Relaxed structures: P-62m TaN(10-10) on Pnna SnWO4(010)

2 cells of TaN(10-10) on 1 of SnWO4(010), with [1-210] along [001]; the film is strained by −4.1% and −4.2% in the plane and +3.3% along its normal. The learned potential PET-MAD placed the film on the substrate, for up to three pairs of terminations. DFT then relaxed up to 6 Å on each side of the interface, with the rest of the substrate held and the rest of the film rigid, and the same atoms of each slab alone.

The interface (18 N, 32 O, 8 Sn, 18 Ta and 8 W atoms), relaxed in r2SCAN+rVV10:
84
Lattice="4.9797 0 0 0 5.5638 0 0 0 50.4" pbc="T T F"
Sn 3.763 3.904 7.213
O 4.376 2.086 8.062
O 0.465 4.723 8.11
O 2.319 0.748 9.195
O 2.748 3.66 9.151
W 3.699 1.724 9.727
W 1.234 4.558 9.769
O 4.814 0.427 10.305
O 0.26 3.183 10.336
O 2.979 2.248 11.397
O 1.988 5.019 11.46
Sn 1.387 1.391 12.628
Sn 3.593 4.173 12.628
O 2.982 0.553 13.845
O 1.998 3.335 13.845
O 0.001 2.081 14.987
O 4.978 4.863 14.987
W 3.735 0.894 15.545
W 1.245 3.675 15.545
O 2.489 2.081 16.102
O 2.491 4.863 16.102
O 4.487 0.553 17.245
O 0.492 3.335 17.245
Sn 1.103 1.391 18.462
Sn 3.877 4.173 18.462
O 4.487 2.229 19.678
O 0.492 5.011 19.678
O 2.489 0.701 20.821
O 2.491 3.483 20.821
W 3.735 1.888 21.378
W 1.245 4.67 21.378
O 0.001 0.701 21.936
O 4.978 3.483 21.936
O 2.982 2.229 23.079
O 1.998 5.011 23.079
Sn 1.387 1.391 24.295
Sn 3.593 4.173 24.295
O 3.034 0.599 25.496
O 2.027 3.389 25.57
O 0.046 2.152 26.837
O 0.122 4.935 26.83
W 3.883 0.74 27.123
W 1.339 3.518 27.317
O 2.511 2.052 27.837
O 2.574 4.885 27.85
O 4.273 0.721 29.138
O 0.523 3.492 29.223
Sn 2.153 0.71 29.513
Ta 4.953 2.155 30.8
Ta 4.959 4.855 30.801
N 2.988 2.117 31.005
N 2.994 4.888 31.01
Ta 2.456 3.502 32.416
Ta 2.475 0.721 32.498
N 0.878 2.107 32.662
N 0.879 4.9 32.663
N 3.403 2.12 33.763
N 3.403 4.884 33.763
Ta 4.94 0.721 34.012
Ta 4.943 3.503 33.99
N 0.47 2.116 35.546
N 0.471 4.891 35.546
Ta 2.471 2.112 35.564
Ta 2.471 4.891 35.564
Ta 4.958 0.723 37.084
Ta 4.958 3.505 37.084
N 3.41 2.107 37.375
N 3.41 4.889 37.375
N 0.92 2.106 38.366
N 0.92 4.888 38.366
Ta 2.464 0.717 38.666
Ta 2.464 3.499 38.666
N 2.959 2.108 40.22
Ta 4.968 2.106 40.175
N 2.959 4.89 40.22
Ta 4.968 4.888 40.175
Ta 2.389 0.718 41.745
Ta 2.389 3.5 41.745
N 0.825 2.109 42.077
N 0.825 4.891 42.077
Ta 4.721 0.721 43.144
N 3.248 2.108 43.1
Ta 4.721 3.503 43.144
N 3.248 4.89 43.1

The strained slab of P-62m TaN(10-10) alone (18 N and 18 Ta atoms), relaxed in r2SCAN+rVV10:
36
Lattice="4.9797 0 0 0 5.5638 0 0 0 25.6" pbc="T T F"
Ta 4.932 2.126 6.701
Ta 4.932 4.908 6.701
N 3.017 2.126 6.793
N 3.017 4.908 6.793
Ta 2.477 0.735 8.204
Ta 2.477 3.517 8.204
N 0.878 2.126 8.487
N 0.878 4.908 8.487
N 3.391 2.126 9.561
N 3.391 4.908 9.561
Ta 4.933 0.735 9.818
Ta 4.933 3.517 9.818
N 0.464 2.127 11.353
Ta 2.466 2.125 11.363
N 0.464 4.908 11.353
Ta 2.466 4.907 11.363
Ta 4.945 0.737 12.887
Ta 4.945 3.519 12.887
N 3.397 2.122 13.179
N 3.397 4.903 13.179
N 0.907 2.12 14.17
N 0.907 4.902 14.17
Ta 2.451 0.732 14.47
Ta 2.451 3.513 14.47
N 2.946 2.122 16.023
Ta 4.955 2.12 15.979
N 2.946 4.904 16.023
Ta 4.955 4.902 15.979
Ta 2.376 0.732 17.548
Ta 2.376 3.514 17.548
N 0.812 2.123 17.881
N 0.812 4.905 17.881
Ta 4.707 0.735 18.948
N 3.235 2.122 18.904
Ta 4.707 3.517 18.948
N 3.235 4.904 18.904

The interface (18 N, 32 O, 8 Sn, 18 Ta and 8 W atoms), relaxed in r2SCAN+rVV10:
84
Lattice="4.9797 0 0 0 5.5638 0 0 0 50.4" pbc="T T F"
Sn 3.763 3.904 7.081
O 4.376 2.086 7.929
O 0.465 4.723 7.978
O 2.748 3.66 9.018
O 2.319 0.748 9.062
W 3.699 1.724 9.594
W 1.234 4.558 9.637
O 4.814 0.427 10.172
O 0.26 3.183 10.203
O 2.979 2.248 11.265
O 1.988 5.019 11.328
Sn 1.387 1.391 12.495
Sn 3.593 4.173 12.495
O 2.982 0.553 13.712
O 1.998 3.335 13.712
O 0.001 2.081 14.855
O 4.978 4.863 14.855
W 3.735 0.894 15.412
W 1.245 3.675 15.412
O 2.489 2.081 15.97
O 2.491 4.863 15.97
O 4.487 0.553 17.113
O 0.492 3.335 17.113
Sn 1.103 1.391 18.329
Sn 3.877 4.173 18.329
O 4.487 2.229 19.546
O 0.492 5.011 19.546
O 2.489 0.701 20.688
O 2.491 3.483 20.688
W 3.735 1.888 21.246
W 1.245 4.67 21.246
O 0.001 0.701 21.803
O 4.978 3.483 21.803
O 2.982 2.229 22.946
O 1.998 5.011 22.946
Sn 1.387 1.391 24.163
Sn 3.593 4.173 24.163
O 2.998 0.59 25.392
O 2.048 3.366 25.44
O 0.003 2.153 26.685
O 0.095 4.93 26.693
W 3.851 0.731 27.011
W 1.306 3.499 27.168
O 2.44 2.015 27.756
O 2.531 4.881 27.772
O 4.224 0.732 28.978
O 0.593 3.508 29.023
Sn 2.147 0.662 29.414
Ta 4.902 3.51 30.797
Ta 4.851 0.734 30.966
N 3.325 2.153 31.14
N 3.324 4.873 31.131
N 0.884 2.152 32.126
N 0.885 4.876 32.124
Ta 2.411 0.734 32.506
Ta 2.431 3.513 32.473
N 2.937 2.124 34
Ta 4.939 2.13 33.963
N 2.937 4.905 33.998
Ta 4.94 4.9 33.962
Ta 2.43 0.732 35.53
Ta 2.426 3.514 35.527
N 0.882 2.125 35.795
N 0.882 4.908 35.795
N 3.376 2.12 36.802
N 3.376 4.902 36.802
Ta 4.923 0.737 37.094
Ta 4.923 3.519 37.094
N 0.46 2.127 38.629
Ta 2.453 2.125 38.62
N 0.46 4.909 38.629
Ta 2.453 4.907 38.62
Ta 4.902 0.736 40.162
Ta 4.902 3.518 40.162
N 3.344 2.126 40.432
N 3.344 4.908 40.432
N 0.837 2.125 41.529
N 0.837 4.907 41.529
Ta 2.447 0.735 41.773
Ta 2.447 3.517 41.773
N 3.057 2.126 43.18
N 3.057 4.907 43.18
Ta 4.938 2.126 43.328
Ta 4.938 4.908 43.328

The strained slab of P-62m TaN(10-10) alone (18 N and 18 Ta atoms), relaxed in r2SCAN+rVV10:
36
Lattice="4.9797 0 0 0 5.5638 0 0 0 25.6" pbc="T T F"
Ta 4.804 0.731 6.611
Ta 4.804 3.513 6.611
N 3.328 2.121 6.766
N 3.328 4.903 6.766
N 0.894 2.122 7.736
N 0.894 4.904 7.736
Ta 2.414 0.731 8.09
Ta 2.414 3.512 8.09
N 2.941 2.121 9.614
Ta 4.941 2.122 9.582
N 2.941 4.903 9.614
Ta 4.941 4.904 9.582
Ta 2.428 0.73 11.141
Ta 2.428 3.512 11.141
N 0.883 2.123 11.411
N 0.883 4.905 11.411
N 3.376 2.118 12.419
N 3.376 4.9 12.419
Ta 4.923 0.735 12.712
Ta 4.923 3.517 12.712
N 0.46 2.124 14.247
Ta 2.453 2.123 14.237
N 0.46 4.906 14.247
Ta 2.453 4.905 14.237
Ta 4.901 0.734 15.78
Ta 4.901 3.515 15.78
N 3.343 2.124 16.05
N 3.343 4.906 16.05
N 0.836 2.123 17.146
N 0.836 4.905 17.146
Ta 2.447 0.733 17.391
Ta 2.447 3.515 17.391
N 3.057 2.123 18.798
N 3.057 4.905 18.798
Ta 4.938 2.124 18.946
Ta 4.938 4.906 18.946

The interface (18 N, 32 O, 8 Sn, 18 Ta and 8 W atoms), relaxed in r2SCAN+rVV10:
84
Lattice="4.9797 0 0 0 5.5638 0 0 0 50.4" pbc="T T F"
Sn 3.763 3.904 6.971
O 4.376 2.086 7.82
O 0.465 4.723 7.868
O 2.748 3.66 8.909
O 2.319 0.748 8.953
W 3.699 1.724 9.485
W 1.234 4.558 9.527
O 4.814 0.427 10.063
O 0.26 3.183 10.094
O 2.979 2.248 11.155
O 1.988 5.019 11.218
Sn 1.387 1.391 12.386
Sn 3.593 4.173 12.386
O 2.982 0.553 13.603
O 1.998 3.335 13.603
O 0.001 2.081 14.745
O 4.978 4.863 14.745
W 3.735 0.894 15.303
W 1.245 3.675 15.303
O 2.489 2.081 15.86
O 2.491 4.863 15.86
O 4.487 0.553 17.003
O 0.492 3.335 17.003
Sn 1.103 1.391 18.22
Sn 3.877 4.173 18.22
O 4.487 2.229 19.436
O 0.492 5.011 19.436
O 2.489 0.701 20.579
O 2.491 3.483 20.579
W 3.735 1.888 21.136
W 1.245 4.67 21.136
O 0.001 0.701 21.694
O 4.978 3.483 21.694
O 2.982 2.229 22.837
O 1.998 5.011 22.837
Sn 1.387 1.391 24.053
Sn 3.593 4.173 24.053
O 2.966 0.56 25.256
O 2.046 3.355 25.338
O 4.957 2.141 26.478
O 0.052 4.882 26.484
W 3.859 0.711 26.902
W 1.299 3.485 27.049
O 2.417 2.002 27.618
O 2.475 4.875 27.626
O 4.328 0.697 28.696
O 0.555 3.47 28.862
Sn 2.072 0.681 29.349
N 3.258 2.128 30.586
Ta 4.816 3.471 30.638
N 3.26 4.811 30.588
Ta 4.707 0.69 30.835
N 0.323 2.103 32.301
N 0.325 4.842 32.303
Ta 2.336 2.088 32.351
Ta 2.338 4.856 32.353
Ta 4.817 0.691 33.855
Ta 4.822 3.473 33.856
N 3.28 2.083 34.164
N 3.28 4.864 34.166
N 0.786 2.079 35.154
N 0.786 4.866 35.154
Ta 2.325 0.693 35.442
Ta 2.326 3.475 35.441
N 2.828 2.088 36.972
Ta 4.827 2.075 36.971
N 2.828 4.87 36.972
Ta 4.827 4.857 36.971
Ta 2.309 0.694 38.516
Ta 2.309 3.475 38.516
N 0.758 2.082 38.788
N 0.758 4.864 38.788
N 3.241 2.083 39.821
N 3.241 4.865 39.821
Ta 4.793 0.693 40.065
Ta 4.793 3.475 40.065
N 0.329 2.083 41.605
N 0.329 4.866 41.605
Ta 2.331 2.085 41.669
Ta 2.331 4.867 41.669
Ta 4.613 0.694 43.042
Ta 4.613 3.476 43.042
N 3.264 2.083 43.426
N 3.264 4.865 43.426

The strained slab of P-62m TaN(10-10) alone (18 N and 18 Ta atoms), relaxed in r2SCAN+rVV10:
36
Lattice="4.9797 0 0 0 5.5638 0 0 0 25.92" pbc="T T F"
N 3.464 2.105 6.474
N 3.464 4.888 6.474
Ta 4.768 0.714 6.91
Ta 4.766 3.496 6.91
Ta 2.423 2.105 8.236
Ta 2.423 4.888 8.236
N 0.435 2.105 8.381
N 0.435 4.887 8.381
Ta 4.876 0.714 9.875
Ta 4.876 3.496 9.875
N 3.311 2.106 10.105
N 3.311 4.888 10.105
N 0.845 2.105 11.156
N 0.845 4.887 11.156
Ta 2.383 0.716 11.42
Ta 2.383 3.498 11.42
N 2.887 2.111 12.96
Ta 4.886 2.098 12.96
N 2.887 4.893 12.96
Ta 4.886 4.88 12.96
Ta 2.368 0.717 14.504
Ta 2.368 3.498 14.504
N 0.817 2.105 14.776
N 0.817 4.887 14.776
N 3.3 2.106 15.809
N 3.3 4.888 15.809
Ta 4.851 0.716 16.053
Ta 4.851 3.498 16.053
N 0.387 2.106 17.593
N 0.387 4.888 17.593
Ta 2.39 2.107 17.657
Ta 2.39 4.889 17.657
Ta 4.671 0.717 19.03
Ta 4.671 3.499 19.03
N 3.322 2.106 19.414
N 3.322 4.888 19.414
